Relaxed structures from a DFT study of P on Ga's site in GaP (F-43m)

They can include metastable forms and reference structures, such as a clean host or a free molecule. Learned potentials proposed many of the starting structures, and made any amorphous part.

A periodic cell (Ga127P129, charge +2), relaxed in HSE06:
256
Lattice="-10.9302 10.9302 10.9302 10.9302 -10.9302 10.9302 10.9302 10.9302 -10.9302" pbc="T T T"
Ga 10.869 8.191 -8.191
Ga 8.191 10.869 -8.191
P 12.295 6.857 -6.857
P 6.857 12.295 -6.857
P 6.825 6.825 -6.825
P 9.561 9.561 -6.809
Ga 5.456 5.456 -5.457
Ga 10.922 5.475 -5.475
Ga 5.475 10.922 -5.475
Ga 8.181 8.182 -5.445
P 6.824 4.093 -4.093
P 12.295 4.11 -4.11
P 4.093 6.824 -4.093
P 9.562 6.828 -4.094
P 6.828 9.562 -4.094
P 4.109 12.295 -4.11
Ga 5.466 2.725 -2.725
Ga 10.929 2.739 -2.739
Ga 16.375 2.748 -2.749
Ga 2.725 5.466 -2.725
Ga 8.193 5.459 -2.727
Ga 13.657 5.471 -2.737
Ga 5.458 8.193 -2.727
Ga 10.926 8.196 -2.725
Ga 2.738 10.929 -2.739
Ga 8.196 10.927 -2.725
Ga 5.471 13.657 -2.737
Ga 2.748 16.375 -2.749
P 6.839 1.366 -1.367
P 12.293 1.369 -1.37
P 17.738 1.369 -1.369
P 4.073 4.073 -1.365
P 9.565 4.099 -1.366
P 15.024 4.102 -1.368
P 1.366 6.839 -1.367
P 6.82 6.82 -1.365
P 12.296 6.831 -1.365
P 4.099 9.565 -1.366
P 9.56 9.56 -1.363
P 1.369 12.293 -1.37
P 6.831 12.296 -1.365
P 4.102 15.024 -1.368
P 1.369 17.738 -1.369
P 1.295 1.295 -1.296
P 0 0 0
Ga 5.49 0 0
Ga 10.93 0 0
Ga 16.37 0 0
Ga 8.205 2.734 0.003
Ga 13.655 2.734 -0.003
Ga 0 5.49 0
Ga 5.455 5.455 0.008
Ga 10.93 5.465 0
Ga 2.734 8.205 0.003
Ga 8.191 8.191 0.001
Ga 0 10.93 0
Ga 5.465 10.93 0
Ga 2.734 13.655 -0.004
Ga 0 16.37 0
Ga 2.739 2.739 0.061
P 1.295 -1.296 1.296
P -1.296 1.296 1.296
P 6.839 -1.367 1.366
P 12.293 -1.37 1.37
P 17.738 -1.37 1.369
P 4.121 1.369 1.369
P 9.567 1.369 1.37
P 15.021 1.366 1.367
P 1.369 4.122 1.369
P 6.836 4.102 1.368
P 12.295 4.099 1.366
P -1.367 6.839 1.366
P 4.102 6.836 1.368
P 9.564 6.831 1.365
P 1.369 9.567 1.37
P 6.831 9.564 1.365
P -1.37 12.293 1.369
P 4.099 12.295 1.366
P 1.366 15.021 1.367
P -1.37 17.738 1.369
Ga 5.466 -2.725 2.725
Ga 10.929 -2.739 2.739
Ga 16.375 -2.749 2.748
Ga 8.205 0.003 2.734
Ga 13.655 -0.004 2.734
Ga 2.739 0.061 2.739
Ga 0.06 2.739 2.739
Ga 5.484 2.748 2.748
Ga 10.931 2.739 2.739
Ga 16.394 2.725 2.725
Ga -2.725 5.466 2.725
Ga 2.748 5.485 2.748
Ga 8.203 5.471 2.737
Ga 13.667 5.459 2.727
Ga 0.003 8.205 2.734
Ga 5.471 8.203 2.737
Ga 10.933 8.196 2.725
Ga -2.739 10.929 2.739
Ga 2.738 10.931 2.739
Ga 8.196 10.934 2.725
Ga -0.004 13.655 2.734
Ga 5.459 13.667 2.727
Ga -2.749 16.375 2.748
Ga 2.725 16.394 2.725
P 6.824 -4.093 4.093
P 12.295 -4.11 4.11
P 4.073 -1.365 4.073
P 9.565 -1.367 4.099
P 15.024 -1.368 4.102
P 1.369 1.369 4.122
P 6.836 1.368 4.102
P 12.295 1.366 4.099
P -1.365 4.073 4.073
P 4.105 4.105 4.105
P 9.565 4.11 4.11
P 15.036 4.093 4.093
P -4.094 6.824 4.093
P 1.367 6.836 4.102
P 6.837 6.837 4.106
P 12.298 6.828 4.094
P -1.367 9.565 4.099
P 4.109 9.565 4.11
P 9.563 9.563 4.091
P -4.11 12.295 4.11
P 1.366 12.295 4.099
P 6.828 12.298 4.094
P -1.368 15.024 4.102
P 4.093 15.036 4.093
Ga 5.456 -5.457 5.457
Ga 10.922 -5.475 5.475
Ga 2.725 -2.725 5.466
Ga 8.193 -2.728 5.459
Ga 13.657 -2.737 5.471
Ga 0 0 5.49
Ga 5.455 0.008 5.455
Ga 10.93 0 5.465
Ga -2.725 2.725 5.466
Ga 2.748 2.748 5.485
Ga 8.202 2.737 5.471
Ga 13.667 2.727 5.459
Ga -5.457 5.456 5.457
Ga 0.008 5.455 5.455
Ga 5.473 5.473 5.474
Ga 10.938 5.475 5.475
Ga -2.728 8.193 5.459
Ga 2.737 8.203 5.471
Ga 8.205 8.205 5.464
Ga -5.476 10.922 5.475
Ga 0 10.93 5.465
Ga 5.475 10.938 5.475
Ga -2.738 13.657 5.471
Ga 2.727 13.667 5.459
P 6.825 -6.825 6.825
P 4.093 -4.093 6.824
P 9.562 -4.094 6.828
P 1.366 -1.367 6.839
P 6.82 -1.365 6.82
P 12.296 -1.365 6.831
P -1.367 1.366 6.839
P 4.101 1.368 6.836
P 9.563 1.365 6.831
P -4.094 4.093 6.824
P 1.367 4.102 6.836
P 6.837 4.106 6.837
P 12.298 4.094 6.828
P -6.825 6.825 6.825
P -1.365 6.82 6.82
P 4.105 6.837 6.837
P -4.094 9.562 6.828
P 1.365 9.564 6.831
P -1.365 12.296 6.831
P 4.093 12.298 6.828
P 12.295 -6.857 6.857
P 9.565 6.857 6.857
P 6.857 9.565 6.857
P -6.857 12.295 6.857
Ga 10.869 -8.191 8.191
Ga 8.181 -5.446 8.182
Ga 5.458 -2.728 8.193
Ga 10.926 -2.725 8.196
Ga 2.734 0.003 8.205
Ga 8.191 0.001 8.191
Ga 0.003 2.734 8.205
Ga 5.471 2.737 8.203
Ga 10.933 2.725 8.196
Ga -2.728 5.459 8.193
Ga 2.737 5.471 8.203
Ga 8.205 5.464 8.205
Ga -5.446 8.182 8.182
Ga 0.001 8.191 8.191
Ga 5.464 8.205 8.205
Ga 10.991 8.191 8.191
Ga -8.191 10.869 8.191
Ga -2.725 10.927 8.196
Ga 2.725 10.934 8.196
Ga 8.191 10.991 8.191
P 9.561 -6.809 9.561
P 6.828 -4.094 9.562
P 4.099 -1.367 9.565
P 9.56 -1.363 9.561
P 1.369 1.369 9.568
P 6.831 1.365 9.564
P -1.367 4.099 9.565
P 4.109 4.11 9.565
P 9.563 4.091 9.564
P -4.094 6.828 9.562
P 1.365 6.831 9.564
P 6.857 6.857 9.565
P -6.809 9.561 9.561
P -1.363 9.56 9.561
P 4.091 9.564 9.564
P 9.634 9.634 9.635
Ga 8.19 -8.191 10.869
Ga 5.475 -5.475 10.922
Ga 2.738 -2.739 10.929
Ga 8.196 -2.725 10.927
Ga 0 0 10.93
Ga 5.465 0 10.93
Ga -2.739 2.739 10.929
Ga 2.738 2.739 10.931
Ga 8.196 2.725 10.934
Ga -5.476 5.475 10.922
Ga 0 5.465 10.93
Ga 5.475 5.475 10.938
Ga -8.191 8.191 10.869
Ga -2.725 8.196 10.927
Ga 2.725 8.196 10.934
Ga 8.191 8.191 10.991
P 6.857 -6.857 12.295
P 4.109 -4.11 12.295
P 1.369 -1.37 12.293
P 6.831 -1.365 12.296
P -1.37 1.369 12.293
P 4.099 1.366 12.295
P -4.11 4.109 12.295
P 1.366 4.099 12.295
P 6.828 4.094 12.298
P -1.365 6.831 12.297
P 4.093 6.828 12.298
P -6.857 6.857 12.295
Ga 5.471 -2.737 13.658
Ga 2.734 -0.004 13.655
Ga -0.004 2.734 13.655
Ga 5.459 2.727 13.667
Ga -2.738 5.471 13.658
Ga 2.727 5.459 13.667
P 4.102 -1.368 15.024
P 1.366 1.366 15.021
P -1.368 4.102 15.024
P 4.093 4.093 15.036
Ga 2.748 -2.749 16.376
Ga 0 0 16.37
Ga -2.749 2.748 16.376
Ga 2.725 2.725 16.395
P 1.369 -1.369 17.739
P -1.37 1.369 17.739

A periodic cell (Ga127P129, charge +1, net moment 1 μB), relaxed in HSE06:
256
Lattice="-10.9302 10.9302 10.9302 10.9302 -10.9302 10.9302 10.9302 10.9302 -10.9302" pbc="T T T"
Ga 10.928 8.201 -8.198
Ga 8.199 10.937 -8.194
P 6.839 6.833 -6.823
P 12.296 6.835 -6.833
P 9.564 9.567 -6.831
P 6.836 12.306 -6.826
Ga 10.929 5.473 -5.466
Ga 8.202 8.202 -5.46
Ga 5.468 10.937 -5.463
P 6.826 4.108 -4.097
P 12.296 4.105 -4.1
P 9.566 6.835 -4.096
P 6.831 9.567 -4.098
P 4.11 12.311 -4.098
Ga 5.46 2.737 -2.737
Ga 10.925 2.752 -2.737
Ga 8.196 5.473 -2.733
Ga 13.663 5.471 -2.732
Ga 5.464 8.201 -2.733
Ga 10.931 8.201 -2.731
Ga 2.738 10.938 -2.734
Ga 8.196 10.93 -2.73
Ga 5.48 13.679 -2.729
P 12.293 1.383 -1.369
P 17.759 1.365 -1.364
P 4.097 4.1 -1.366
P 9.562 4.105 -1.366
P 15.028 4.101 -1.367
P 1.366 6.831 -1.368
P 6.829 6.835 -1.365
P 12.297 6.834 -1.365
P 4.099 9.567 -1.367
P 9.559 9.564 -1.363
P 6.832 12.299 -1.364
P 4.096 15.029 -1.367
Ga -0.003 0.008 0.007
Ga 16.397 0.003 0.004
Ga 2.733 2.73 -0.002
Ga 8.201 2.732 -0.006
Ga 13.67 2.743 0.008
Ga 5.467 5.464 -0.002
Ga 10.93 5.471 0.001
Ga 2.733 8.197 -0.006
Ga 8.189 8.2 0.007
Ga 5.462 10.931 0.002
Ga 10.925 10.93 0
Ga 2.73 13.66 0.001
Ga 8.194 13.661 0.004
Ga 5.454 16.387 0.008
Ga 2.726 19.128 0.001
P 9.568 1.335 1.334
P 1.364 -1.363 1.367
P 17.763 -1.362 1.37
P -1.366 1.381 1.378
P 4.103 1.363 1.362
P 15.03 1.369 1.368
P 1.365 4.099 1.365
P 6.834 4.094 1.362
P 12.295 4.101 1.366
P 4.098 6.832 1.365
P 9.56 6.833 1.367
P 1.366 9.566 1.36
P 6.817 9.563 1.378
P 12.292 9.564 1.364
P 4.094 12.294 1.371
P 9.56 12.295 1.37
P 1.366 15.03 1.366
P 6.828 15.027 1.368
Ga 10.931 -2.734 2.739
Ga 16.409 -2.729 2.747
Ga 2.734 0.001 2.73
Ga 8.205 -0.008 2.727
Ga 13.666 0.003 2.735
Ga 0.003 2.749 2.748
Ga 5.468 2.729 2.728
Ga 10.933 2.717 2.716
Ga 16.398 2.737 2.736
Ga -2.729 5.472 2.734
Ga 2.74 5.457 2.722
Ga 8.197 5.463 2.73
Ga 13.663 5.468 2.735
Ga -0.005 8.203 2.713
Ga 5.448 8.194 2.748
Ga 10.927 8.199 2.732
Ga 2.725 10.926 2.734
Ga 8.19 10.928 2.736
Ga -0.006 13.667 2.728
Ga 5.46 13.659 2.736
Ga 2.73 16.395 2.736
P 12.297 -4.099 4.101
P 4.11 -1.367 4.085
P 9.565 -1.368 4.099
P 15.032 -1.362 4.101
P 1.367 1.368 4.1
P 6.836 1.361 4.089
P 12.298 1.365 4.097
P -1.362 4.132 4.131
P 4.1 4.097 4.096
P 9.564 4.087 4.085
P 15.033 4.103 4.102
P -4.099 6.835 4.099
P 1.363 6.834 4.082
P 6.829 6.83 4.1
P 12.292 6.831 4.097
P -1.381 9.578 4.066
P 4.065 9.56 4.131
P 9.56 9.564 4.099
P 1.363 12.296 4.1
P 6.821 12.291 4.104
P -1.365 15.038 4.094
P 4.094 15.025 4.102
Ga -2.768 8.259 5.43
Ga -0.061 10.965 5.431
Ga -2.751 13.689 5.447
Ga 10.925 -5.465 5.466
Ga 16.391 -5.458 5.466
Ga 2.738 -2.73 5.458
Ga 8.196 -2.734 5.466
Ga 13.662 -2.728 5.466
Ga 0.001 0 5.465
Ga 5.468 -0.002 5.459
Ga 10.932 0.001 5.466
Ga -2.726 2.738 5.473
Ga 2.736 2.73 5.462
Ga 8.199 2.729 5.459
Ga 13.664 2.736 5.465
Ga -5.465 5.472 5.47
Ga 0.041 5.488 5.483
Ga 5.467 5.461 5.462
Ga 10.928 5.459 5.458
Ga 2.71 8.156 5.483
Ga 8.198 8.196 5.465
Ga 13.654 8.198 5.464
Ga 5.459 10.923 5.473
Ga 10.926 10.926 5.47
Ga 2.725 13.662 5.47
Ga 8.19 13.66 5.468
Ga 5.461 16.393 5.465
P 12.292 -6.829 6.832
P 4.099 -4.097 6.828
P 9.559 -4.102 6.832
P 15.026 -4.095 6.832
P 1.369 -1.366 6.827
P 6.831 -1.366 6.829
P 12.299 -1.362 6.832
P -1.365 1.366 6.834
P 4.101 1.365 6.828
P 9.564 1.366 6.829
P -4.068 4.132 6.836
P 1.374 4.1 6.844
P 6.832 4.096 6.828
P 12.294 4.099 6.828
P 4.098 6.823 6.844
P 9.564 6.829 6.827
P 15.022 6.831 6.83
P -1.351 6.949 6.848
P 1.249 9.548 6.848
P -4.132 9.578 6.818
P 6.831 9.562 6.834
P 12.292 9.561 6.835
P -1.381 12.33 6.818
P 4.065 12.265 6.836
P 9.56 12.296 6.832
P 6.816 15.018 6.833
P -0.049 8.246 8.15
Ga -2.768 10.966 8.137
Ga 10.927 -8.197 8.197
Ga 8.189 -5.471 8.196
Ga 13.662 -5.465 8.195
Ga 5.464 -2.731 8.195
Ga 10.931 -2.734 8.194
Ga 2.732 0 8.194
Ga 8.202 -0.004 8.194
Ga 0.001 2.726 8.2
Ga 5.479 2.718 8.195
Ga 10.928 2.733 8.195
Ga 2.765 5.432 8.212
Ga -2.715 5.487 8.239
Ga 8.198 5.465 8.194
Ga 13.656 5.464 8.198
Ga -5.485 8.203 8.193
Ga 5.471 8.196 8.2
Ga 10.926 8.196 8.2
Ga 2.71 10.913 8.24
Ga 8.198 10.931 8.2
Ga 5.448 13.647 8.202
P -1.351 9.548 9.447
P 12.292 -9.562 9.565
P 9.56 -6.832 9.563
P 6.829 -4.099 9.561
P 4.096 -1.366 9.56
P 9.566 -1.369 9.561
P 1.366 1.364 9.565
P 6.839 1.358 9.563
P 12.297 1.369 9.561
P -1.354 4.1 9.573
P 4.122 4.076 9.574
P 9.564 4.101 9.56
P 1.448 6.75 9.646
P -4.116 6.834 9.561
P 6.833 6.831 9.565
P 12.293 6.831 9.565
P -6.838 9.566 9.565
P 4.097 9.552 9.573
P 9.564 9.568 9.567
P -4.099 12.296 9.561
Ga 8.197 -8.194 10.933
Ga 5.467 -5.463 10.931
Ga 10.93 -5.466 10.924
Ga 2.732 -2.73 10.93
Ga 8.196 -2.732 10.923
Ga 5.461 -0.001 10.923
Ga 10.929 0.002 10.923
Ga 2.735 2.724 10.934
Ga 8.198 2.736 10.923
Ga 5.473 5.462 10.934
Ga 10.927 5.465 10.93
Ga -2.715 8.156 10.908
Ga 8.198 8.202 10.931
Ga -5.465 10.926 10.924
Ga 0.041 10.913 10.908
Ga 0.014 5.432 10.964
Ga 2.766 8.184 10.964
P 6.834 -6.827 12.301
P 4.097 -4.099 12.296
P 9.562 -4.099 12.29
P 6.826 -1.368 12.288
P 4.099 1.361 12.298
P 9.565 1.372 12.288
P 1.376 4.076 12.32
P 6.836 4.098 12.298
P -6.834 6.832 12.297
P -1.354 6.823 12.296
P 4.122 6.822 12.32
P 9.564 6.836 12.295
P -4.068 9.56 12.264
P 1.374 9.552 12.296
Ga 8.179 0.018 13.637
Ga -5.45 8.194 13.647
Ga 5.46 -2.727 13.658
Ga 2.725 -0.001 13.66
Ga -0.004 2.718 13.677
Ga 5.459 2.739 13.657
Ga -2.736 5.461 13.665
Ga 2.735 5.462 13.672
Ga 8.198 5.472 13.66
P 4.089 -1.368 15.024
P 1.365 1.358 15.038
P 6.824 1.373 15.022
P -1.371 4.096 15.031
P 4.099 4.098 15.035
P -4.098 6.83 15.027
Ga 5.438 0.018 16.378
Ga 2.725 2.736 16.396
P 4.089 1.372 17.764
Ga 2.724 0.002 19.128

A periodic cell (Ga127P129), relaxed in HSE06:
256
Lattice="-10.9302 10.9302 10.9302 10.9302 -10.9302 10.9302 10.9302 10.9302 -10.9302" pbc="T T T"
P 12.291 6.865 -6.863
P 6.864 12.291 -6.863
P 9.565 9.565 -6.816
Ga 5.464 5.464 -5.466
Ga 10.931 5.481 -5.482
Ga 8.19 8.19 -5.46
Ga 5.481 10.931 -5.482
P 12.297 4.111 -4.109
P 9.566 6.832 -4.099
P 15.027 6.83 -4.099
P 6.832 9.566 -4.099
P 4.11 12.297 -4.109
P 6.83 15.027 -4.099
Ga 5.466 2.733 -2.73
Ga 10.933 2.739 -2.739
Ga 2.733 5.467 -2.73
Ga 8.199 5.464 -2.733
Ga 13.667 5.462 -2.731
Ga 5.463 8.199 -2.733
Ga 10.931 8.197 -2.729
Ga 2.738 10.933 -2.739
Ga 8.196 10.931 -2.729
Ga 5.462 13.667 -2.731
P 6.835 1.368 -1.368
P 12.297 1.369 -1.369
P 4.128 4.128 -1.372
P 9.567 4.1 -1.367
P 15.036 4.092 -1.367
P 1.367 6.836 -1.368
P 6.842 6.842 -1.369
P 12.3 6.829 -1.365
P 4.1 9.567 -1.367
P 9.567 9.568 -1.365
P 1.369 12.298 -1.369
P 6.829 12.3 -1.365
P 4.092 15.036 -1.367
P 1.366 1.366 -1.31
Ga 19.133 2.707 -0.062
Ga 2.706 19.133 -0.062
Ga 5.477 0.009 0.009
Ga 10.934 0.002 0.002
Ga 8.202 2.734 -0.001
Ga 13.665 2.732 -0.001
Ga 2.776 2.776 0.009
Ga 0.009 5.477 0.009
Ga 5.483 5.484 0.004
Ga 10.932 5.466 0.002
Ga 2.734 8.202 0
Ga 8.204 8.204 0.003
Ga 0.002 10.934 0.002
Ga 5.466 10.932 0.002
Ga 2.731 13.665 -0.001
P 0.707 0.707 0.708
P 6.835 -1.368 1.368
P 12.297 -1.369 1.369
P 1.366 -1.31 1.367
P -1.31 1.366 1.366
P 4.116 1.373 1.373
P 9.566 1.366 1.366
P 15.03 1.363 1.362
P 1.373 4.116 1.373
P 6.839 4.103 1.365
P 12.299 4.098 1.365
P -1.368 6.836 1.368
P 4.103 6.839 1.365
P 9.567 6.833 1.367
P 1.366 9.566 1.366
P 6.833 9.567 1.367
P -1.37 12.298 1.369
P 4.097 12.299 1.365
P 1.362 15.031 1.362
Ga 5.466 -2.73 2.733
Ga 10.933 -2.738 2.738
Ga 19.133 -0.062 2.706
Ga 8.202 0 2.734
Ga 13.665 -0.001 2.731
Ga 5.479 2.739 2.739
Ga 10.932 2.732 2.732
Ga 16.402 2.724 2.724
Ga -2.73 5.467 2.733
Ga 2.738 5.48 2.738
Ga 8.202 5.467 2.734
Ga 13.666 5.462 2.732
Ga -0.001 8.202 2.734
Ga 5.466 8.202 2.734
Ga 10.931 8.199 2.737
Ga -2.739 10.933 2.739
Ga 2.732 10.932 2.732
Ga 8.199 10.931 2.737
Ga -0.001 13.665 2.731
Ga 5.462 13.667 2.732
Ga 2.724 16.402 2.724
Ga -0.062 19.133 2.706
Ga 2.776 0.01 2.776
Ga 0.009 2.776 2.776
P 12.297 -4.109 4.11
P 4.128 -1.372 4.128
P 9.567 -1.367 4.1
P 15.036 -1.367 4.092
P 1.373 1.373 4.116
P 6.839 1.365 4.103
P 12.299 1.366 4.097
P -1.372 4.128 4.128
P 4.099 4.099 4.099
P 9.567 4.097 4.096
P 15.038 4.093 4.093
P 1.365 6.839 4.103
P 6.828 6.828 4.092
P 12.298 6.827 4.097
P -1.368 9.567 4.1
P 4.096 9.567 4.096
P 9.561 9.561 4.102
P -4.11 12.297 4.111
P 1.365 12.299 4.097
P 6.827 12.298 4.097
P -1.367 15.036 4.092
P 4.093 15.038 4.093
Ga 5.464 -5.466 5.464
Ga 10.931 -5.482 5.481
Ga 2.733 -2.73 5.466
Ga 8.199 -2.733 5.464
Ga 13.667 -2.731 5.462
Ga 0.008 0.009 5.477
Ga 5.483 0.005 5.484
Ga 10.932 0.002 5.466
Ga -2.73 2.733 5.466
Ga 2.738 2.739 5.48
Ga 8.202 2.734 5.466
Ga 13.666 2.732 5.462
Ga -5.466 5.464 5.464
Ga 0.004 5.484 5.484
Ga 5.464 5.465 5.464
Ga 10.926 5.465 5.465
Ga -2.733 8.199 5.464
Ga 2.733 8.202 5.466
Ga 8.189 8.189 5.466
Ga 13.651 8.197 5.471
Ga -5.482 10.931 5.481
Ga 0.002 10.932 5.466
Ga 5.465 10.926 5.465
Ga 10.928 10.929 5.471
Ga -2.731 13.667 5.462
Ga 2.732 13.667 5.462
Ga 8.196 13.652 5.471
P 9.566 -4.099 6.832
P 15.027 -4.099 6.83
P 1.367 -1.368 6.835
P 6.842 -1.369 6.842
P 12.3 -1.365 6.829
P -1.368 1.368 6.836
P 4.103 1.366 6.839
P 9.567 1.367 6.833
P 1.365 4.103 6.839
P 6.828 4.092 6.828
P 12.298 4.097 6.827
P -1.369 6.842 6.842
P 4.092 6.828 6.828
P 9.556 6.822 6.822
P 15.027 6.83 6.83
P 12.262 9.535 6.839
P -4.1 9.566 6.832
P 1.367 9.567 6.833
P 6.822 9.556 6.822
P -1.365 12.3 6.829
P 4.097 12.298 6.827
P 9.535 12.262 6.839
P -4.1 15.027 6.83
P 6.83 15.027 6.83
P 12.291 -6.863 6.865
P -6.863 12.291 6.865
Ga 8.19 -5.46 8.19
Ga 5.463 -2.733 8.199
Ga 10.931 -2.729 8.197
Ga 2.734 0 8.202
Ga 8.204 0.003 8.204
Ga -0.001 2.734 8.202
Ga 5.466 2.734 8.202
Ga 10.931 2.737 8.199
Ga -2.733 5.464 8.199
Ga 2.733 5.467 8.202
Ga 8.189 5.465 8.189
Ga 13.651 5.471 8.196
Ga -5.46 8.19 8.19
Ga 0.003 8.204 8.204
Ga 5.465 8.189 8.189
Ga 10.825 8.237 8.237
Ga 8.237 10.826 8.237
Ga -2.729 10.931 8.197
Ga 2.736 10.931 8.199
Ga 5.471 13.652 8.197
P 12.262 6.839 9.535
P 6.839 12.262 9.535
P 9.564 -6.816 9.565
P 6.832 -4.099 9.566
P 4.1 -1.367 9.567
P 9.567 -1.365 9.568
P 1.366 1.366 9.566
P 6.833 1.367 9.567
P -1.368 4.1 9.567
P 4.096 4.097 9.567
P 9.561 4.102 9.561
P -4.1 6.832 9.566
P 1.367 6.833 9.567
P 6.822 6.822 9.556
P -6.817 9.565 9.565
P -1.365 9.568 9.568
P 4.102 9.561 9.561
P 9.656 9.656 9.656
Ga 8.237 8.237 10.826
Ga 5.481 -5.482 10.931
Ga 2.738 -2.738 10.933
Ga 8.196 -2.729 10.931
Ga 0.002 0.002 10.934
Ga 5.466 0.002 10.932
Ga -2.739 2.739 10.933
Ga 2.732 2.732 10.932
Ga 8.199 2.737 10.931
Ga -5.482 5.481 10.931
Ga 0.002 5.466 10.932
Ga 5.465 5.465 10.926
Ga 10.928 5.471 10.928
Ga -2.729 8.197 10.931
Ga 2.736 8.199 10.931
Ga 5.471 10.929 10.928
P 6.864 -6.862 12.291
P 4.11 -4.109 12.297
P 1.369 -1.369 12.298
P 6.829 -1.365 12.3
P -1.37 1.369 12.298
P 4.097 1.366 12.299
P -4.11 4.111 12.297
P 1.365 4.097 12.299
P 6.827 4.097 12.298
P -1.365 6.829 12.3
P 4.097 6.827 12.298
P 9.535 6.839 12.262
P -6.863 6.865 12.291
P 6.839 9.535 12.262
Ga 5.462 -2.731 13.667
Ga 2.731 -0.001 13.665
Ga -0.001 2.732 13.665
Ga 5.462 2.732 13.667
Ga -2.731 5.462 13.667
Ga 2.732 5.462 13.667
Ga 8.196 5.471 13.651
Ga 5.471 8.197 13.651
P 6.83 -4.099 15.027
P 4.092 -1.367 15.036
P 1.362 1.362 15.031
P -1.367 4.092 15.036
P 4.093 4.093 15.038
P -4.1 6.83 15.027
P 6.83 6.83 15.027
Ga 2.724 2.724 16.402
Ga 2.706 -0.062 19.133
Ga -0.062 2.707 19.133
